Relaxed point defects in YSi (Cmcm)

Each is one defect in a periodic cell, named by the atoms that it adds and removes. Nearby atoms may have rearranged, and its site needn't be the most stable one. Unless it was free, the lattice is the bulk crystal's, which may come from another functional.

As in place of one Y atom (AsSi24Y23), relaxed in r2SCAN:
48
Lattice="0 10.5614 0 -6.4297 5.2807 -7.6802 0 -21.1228 15.3604" pbc="T T T"
Y -4.366 9.034 -4.865
Si -4.286 5.966 -4.786
Si -4.25 4.441 -2.863
Y -4.255 1.469 -2.848
Y -4.315 -1.534 -0.971
Si -2.144 0.686 -0.974
Si -4.286 6.036 -0.967
Y -2.064 3.753 -0.895
Si -2.175 -0.809 0.96
Y -4.313 1.44 0.96
As 0 2.52 0.96
Si -4.264 4.428 0.96
Si 0 4.843 0.96
Y -2.183 6.796 0.96
Y -2.064 3.753 2.815
Si -4.286 -4.526 2.887
Y -4.315 -1.534 2.891
Y 0 -1.443 2.864
Si -2.144 0.686 2.894
Si 0 6.175 2.944
Y -4.255 -9.093 4.768
Si -4.25 -6.12 4.783
Si 0 -6.075 4.785
Y -2.174 -3.812 4.832
Si -2.18 -0.839 4.817
Y 0 1.446 4.779
Si -2.144 -9.807 6.713
Y -2.115 -6.815 6.71
Si -4.286 -4.595 6.706
Si 0 -4.511 6.721
Y 0 -1.524 6.726
Y -4.366 -12.089 6.785
Si -2.166 -11.414 8.64
Y 0 -9.125 8.64
Y -4.246 -9.046 8.64
Si -4.255 -6.09 8.64
Si 0 -6.115 8.64
Y -2.116 -3.841 8.64
Y 0 -12.086 10.554
Si -2.144 -9.807 10.567
Y -2.115 -6.815 10.571
Si 0 -4.511 10.56
Y -2.174 -14.373 12.448
Si 0 -16.636 12.496
Si -2.18 -11.401 12.464
Y 0 -9.115 12.502
Si 0 -14.948 14.337
Y 0 -12.004 14.417

As in place of one Si atom (AsSi23Y24), relaxed in r2SCAN:
48
Lattice="0 10.5614 0 -6.4297 5.2807 -7.6802 0 -21.1228 15.3604" pbc="T T T"
Si -4.293 6.081 -4.799
Y -4.3 9.082 -4.789
Y -4.277 1.49 -2.865
Si -4.285 4.488 -2.874
Y -4.277 -1.486 -0.956
Si -2.137 0.8 -0.961
Y -2.13 3.801 -0.971
Si -4.275 6.083 -0.953
Si -2.14 -0.807 0.96
Y 0 1.438 0.96
Y -4.276 1.481 0.96
As 0 4.331 0.96
Si -4.269 4.477 0.96
Y -2.105 6.748 0.96
Si -4.275 -4.479 2.873
Y -4.277 -1.486 2.876
Y 0 -1.479 2.892
Si -2.137 0.8 2.882
Y -2.13 3.801 2.891
Si 0 6.169 2.981
Y -4.277 -9.071 4.785
Si -4.285 -6.073 4.794
Si 0 -6.071 4.825
Y -2.153 -3.79 4.815
Si -2.145 -0.793 4.806
Y 0 1.483 4.823
Y -4.3 -12.041 6.709
Si -2.154 -9.76 6.727
Y -2.152 -6.766 6.724
Si -4.293 -4.481 6.719
Si 0 -4.494 6.74
Y 0 -1.48 6.736
Si -2.161 -11.366 8.64
Y -4.324 -9.094 8.64
Y 0 -9.082 8.64
Si -4.29 -6.088 8.64
Si 0 -6.079 8.64
Y -2.153 -3.799 8.64
Y 0 -12.042 10.545
Si 0 -4.494 10.54
Si -2.154 -9.76 10.553
Y -2.152 -6.766 10.556
Si 0 -16.632 12.456
Y -2.153 -14.352 12.465
Si -2.145 -11.354 12.474
Y 0 -9.078 12.458
Si 0 -14.954 14.299
Y 0 -12.04 14.389

One interstitial N atom (NSi6Y6), relaxed in r2SCAN with the lattice free:
13
Lattice="-2.1398 5.287 -3.7735 4.2899 0.1026 7.6826 8.6015 0.0575 3.8291" pbc="T T T"
Y 2.177 3.952 -0.894
Y 4.292 1.638 1.058
Si 4.285 4.562 1.187
N 4.283 3.32 2.635
Si 6.562 0.918 2.785
Si 2.068 0.859 2.921
Y 6.473 3.937 2.929
Y 2.1 3.95 2.959
Y 4.332 1.783 4.617
Y 8.557 1.606 4.8
Si 8.616 4.683 4.858
Si 4.29 4.806 4.897
Si 6.417 1.114 6.747

One interstitial Ag atom (AgSi32Y32), relaxed in r2SCAN with the lattice free:
65
Lattice="8.6297 0 7.7242 0 -10.5911 -7.7243 17.2594 -21.1822 -15.4485" pbc="T T T"
Si 19.419 -31.009 -20.281
Y 15.123 -27.992 -20.289
Si 17.216 -27.283 -18.273
Si 23.692 -31.018 -16.446
Y 19.419 -27.977 -16.382
Si 17.24 -25.682 -16.384
Y 12.93 -22.703 -16.424
Y 17.253 -22.691 -16.42
Y 25.686 -30.439 -14.484
Si 21.601 -27.302 -14.484
Y 19.419 -25.026 -14.484
Si 15.061 -22.058 -14.484
Si 21.599 -25.682 -12.583
Si 10.79 -20.405 -12.557
Y 6.456 -17.401 -12.565
Y 10.79 -17.386 -12.585
Y 17.253 -22.691 -12.548
Y 21.586 -22.691 -12.548
Si 15.062 -20.427 -12.522
Si 8.586 -16.692 -10.694
Si 12.993 -16.692 -10.694
Y 23.734 -25.012 -10.622
Si 19.419 -22.018 -10.613
Y 12.942 -19.72 -10.621
Y 17.267 -19.72 -10.623
Y 10.79 -17.24 -9.025
Si 15.147 -20.427 -8.721
Si 19.419 -20.405 -8.686
Y 15.086 -17.401 -8.678
Si 8.641 -15.118 -8.707
Si 12.938 -15.118 -8.707
Y 4.326 -12.1 -8.696
Y 8.649 -12.112 -8.699
Y 17.262 -19.736 -6.759
Y 21.577 -19.736 -6.759
Si 12.922 -16.756 -6.759
Si 17.238 -16.711 -6.759
Y 10.79 -14.456 -6.759
Y 15.074 -14.43 -6.759
Si 6.518 -11.467 -6.759
Si 10.79 -11.416 -6.759
Si 17.24 -15.091 -4.859
Si 12.938 -15.118 -4.812
Y 8.649 -12.112 -4.82
Y 12.93 -12.112 -4.82
Si 6.517 -9.836 -4.798
Y 2.16 -6.649 -4.494
Y 19.419 -14.389 -2.957
Y 15.104 -14.421 -2.897
Si 10.79 -11.426 -2.906
Si 15.104 -11.431 -2.897
Y 4.313 -9.129 -2.898
Y 8.637 -9.129 -2.896
Si 4.363 -6.101 -2.825
Si 10.79 -9.827 -0.962
Y 6.493 -6.81 -0.954
Si 4.34 -4.5 -0.935
Y 13.152 -9.257 0.965
Ag 10.79 -7.945 0.965
Si 8.657 -6.165 0.965
Y 6.505 -3.839 0.965
Si 2.16 -0.855 0.965
Si 8.641 -4.527 2.912
Si 6.475 -0.84 4.827
Y 10.79 -3.797 4.886

One interstitial O atom (OSi32Y32), relaxed in r2SCAN with the lattice free:
65
Lattice="8.5602 0 7.6834 0 -10.6112 -7.6834 17.1204 -21.2223 -15.3668" pbc="T T T"
Y 14.971 -28.022 -20.177
Si 17.127 -27.338 -18.274
Si 23.553 -31.027 -16.329
Y 19.263 -28.03 -16.323
Si 17.131 -25.739 -16.34
Y 12.861 -22.712 -16.318
Y 17.12 -22.723 -16.341
Si 21.393 -27.325 -14.412
Y 19.263 -25.039 -14.412
Si 15.002 -22.006 -14.412
Si 21.394 -25.739 -12.483
Y 17.12 -22.723 -12.482
Y 21.405 -22.723 -12.482
Si 10.703 -20.431 -12.492
Si 14.993 -20.416 -12.494
Y 6.434 -17.41 -12.493
Y 10.703 -17.418 -12.501
Si 19.263 -20.579 -12.369
Y 23.543 -25.035 -10.57
Y 12.833 -19.734 -10.565
Y 17.132 -19.734 -10.575
Si 19.263 -22.077 -10.523
Si 8.567 -16.727 -10.549
Si 12.839 -16.727 -10.549
Si 8.546 -15.087 -8.658
Si 12.859 -15.087 -8.658
Y 4.285 -12.111 -8.658
Si 14.972 -20.416 -8.646
Si 19.263 -20.431 -8.648
Y 14.994 -17.41 -8.647
Y 8.544 -12.1 -8.635
Y 10.703 -17.445 -8.523
Y 17.127 -19.731 -6.728
Y 21.398 -19.731 -6.728
Si 17.133 -16.714 -6.728
Si 12.938 -16.585 -6.728
Y 10.703 -14.412 -6.728
Y 15.007 -14.402 -6.728
Si 6.403 -11.395 -6.728
Si 10.703 -11.442 -6.728
Y 2.142 -6.834 -4.934
Si 12.859 -15.087 -4.799
Si 17.131 -15.128 -4.8
Y 8.544 -12.1 -4.822
Y 12.861 -12.1 -4.822
Si 6.412 -9.804 -4.811
Y 19.263 -14.46 -2.869
Y 14.983 -14.423 -2.887
Si 10.703 -11.466 -2.934
Si 14.983 -11.4 -2.887
Y 4.273 -9.123 -2.892
Y 8.572 -9.123 -2.881
Si 4.278 -6.116 -2.907
Si 10.703 -9.968 -1.087
Y 6.411 -6.799 -0.963
Si 4.274 -4.517 -0.973
Y 8.638 -9.066 0.955
Y 12.767 -9.066 0.955
O 10.703 -8.157 0.955
Si 8.467 -5.974 0.955
Y 6.398 -3.79 0.955
Si 2.142 -0.857 0.955
Si 8.546 -4.476 2.885
Y 10.703 -3.849 4.779
Si 6.422 -0.789 4.797

One interstitial B atom (BSi32Y32), relaxed in r2SCAN with the lattice free:
65
Lattice="8.6192 0 7.6682 0 -10.5758 -7.6682 17.2384 -21.1515 -15.3364" pbc="T T T"
Si 19.318 -30.967 -20.123
Y 15.078 -27.911 -20.123
Si 17.191 -27.204 -18.167
Si 23.696 -30.907 -16.315
Y 19.412 -27.9 -16.323
Si 17.233 -25.607 -16.289
Y 12.923 -22.597 -16.304
Y 17.233 -22.622 -16.289
Si 21.543 -27.212 -14.381
Y 19.396 -24.938 -14.371
Si 15.069 -21.931 -14.384
Si 21.543 -25.657 -12.455
Y 17.203 -22.642 -12.455
Y 21.543 -22.615 -12.455
Si 10.784 -20.348 -12.455
Si 15.063 -20.348 -12.455
Y 6.66 -17.345 -12.455
Y 10.769 -17.335 -12.455
Y 23.689 -24.938 -10.539
Si 19.37 -21.942 -10.542
Y 17.2 -19.656 -10.526
Y 12.923 -19.644 -10.533
Si 8.656 -16.629 -10.498
Si 12.923 -16.636 -10.528
Si 12.923 -14.996 -8.65
Si 15.077 -20.331 -8.595
Si 19.389 -20.331 -8.647
Y 10.793 -17.324 -8.586
Y 15.054 -17.324 -8.586
Si 8.614 -15.031 -8.621
Y 4.304 -12.021 -8.605
Y 8.614 -12.046 -8.621
Y 17.266 -19.656 -6.715
Y 21.543 -19.644 -6.709
Si 17.276 -16.629 -6.743
Y 10.777 -14.375 -6.705
Y 15.07 -14.375 -6.705
Si 6.477 -11.366 -6.699
Si 10.778 -11.356 -6.716
Si 12.923 -16.735 -6.57
Si 12.923 -15.064 -4.787
Si 17.255 -15.041 -4.787
Y 8.643 -12.066 -4.787
Y 12.923 -12.048 -4.787
Si 6.529 -9.815 -4.787
B 4.304 -7.275 -4.787
Y 1.949 -6.769 -4.787
Y 4.304 -9.058 -2.979
Si 4.304 -6.159 -3.003
Y 15.07 -14.375 -2.868
Y 19.396 -14.362 -2.87
Si 10.778 -11.356 -2.857
Si 15.069 -11.356 -2.857
Y 8.647 -9.081 -2.858
Y 6.435 -6.749 -0.987
Si 10.77 -9.755 -0.926
Si 4.304 -4.42 -0.923
Si 8.571 -6.053 0.925
Y 8.581 -9.081 0.953
Y 6.45 -3.787 0.965
Si 2.132 -0.79 0.969
Y 12.923 -9.058 1.074
Si 8.592 -4.466 2.882
Y 10.777 -3.799 4.8
Si 6.477 -0.79 4.794

One interstitial He atom (HeSi32Y32), relaxed in r2SCAN with the lattice free:
65
Lattice="8.5716 0.0002 7.6771 0 10.5882 -7.6768 -17.1433 -21.1763 15.3537" pbc="T T T"
Si 0.006 4.518 -2.874
Y 2.145 6.797 -2.877
Si -4.284 4.58 -2.838
Y -2.143 3.823 -0.969
Si 4.288 4.576 0.924
Si -6.431 -0.779 0.969
Si -2.137 -0.779 0.969
Y -4.284 1.505 0.969
Y 0.011 1.511 0.963
Si -0.003 4.518 0.958
Y 6.441 6.815 0.962
Y -4.284 -1.471 2.88
Y 0.012 -1.466 2.88
Si -2.136 0.822 2.88
Si 2.135 0.792 2.88
He 4.281 2.65 2.891
Y 2.101 3.86 2.881
Si -12.856 -6.079 4.805
Si -8.575 -6.07 4.802
Y -6.438 -3.773 4.799
Y -2.13 -3.773 4.799
Si -2.137 -0.78 4.791
Si 2.145 -0.792 4.81
Y 0.011 1.511 4.798
Y 4.287 1.464 4.867
Y -10.714 -6.765 6.729
Y -6.425 -6.765 6.708
Si -4.284 -4.452 6.729
Si 0.002 -4.476 6.719
Y 0.002 -1.471 6.719
Y 4.288 -1.477 6.739
Si 2.14 0.808 6.734
Si 6.436 0.808 6.734
Si -14.999 -11.379 8.627
Si -10.712 -11.379 8.627
Y -12.855 -9.123 8.567
Y -8.579 -9.077 8.639
Si -8.565 -6.07 8.635
Si -4.284 -6.08 8.633
Y -2.142 -3.791 8.639
Y 2.134 -3.773 8.639
Y -12.856 -12.053 10.556
Y -8.58 -12.054 10.557
Si -10.703 -9.795 10.557
Si -6.432 -9.766 10.557
Y -6.427 -6.761 10.557
Y -2.141 -6.761 10.557
Si -0.008 -4.463 10.557
Si 4.288 -4.498 10.557
Y -10.714 -14.379 12.476
Si -10.713 -11.379 12.486
Si -6.431 -11.368 12.468
Y -8.579 -9.077 12.475
Y -4.284 -9.084 12.468
Y -14.997 -17.353 14.406
Si -8.57 -15.064 14.396
Si -12.856 -15.041 14.386
Y -8.57 -12.059 14.396
Y -4.284 -12.064 14.376
Si -6.432 -9.781 14.381
Si -2.135 -9.781 14.38
Y -6.426 -14.379 16.315
Y -10.669 -17.317 18.234
Si -8.561 -15.052 18.234
Si -4.284 -15.068 18.234
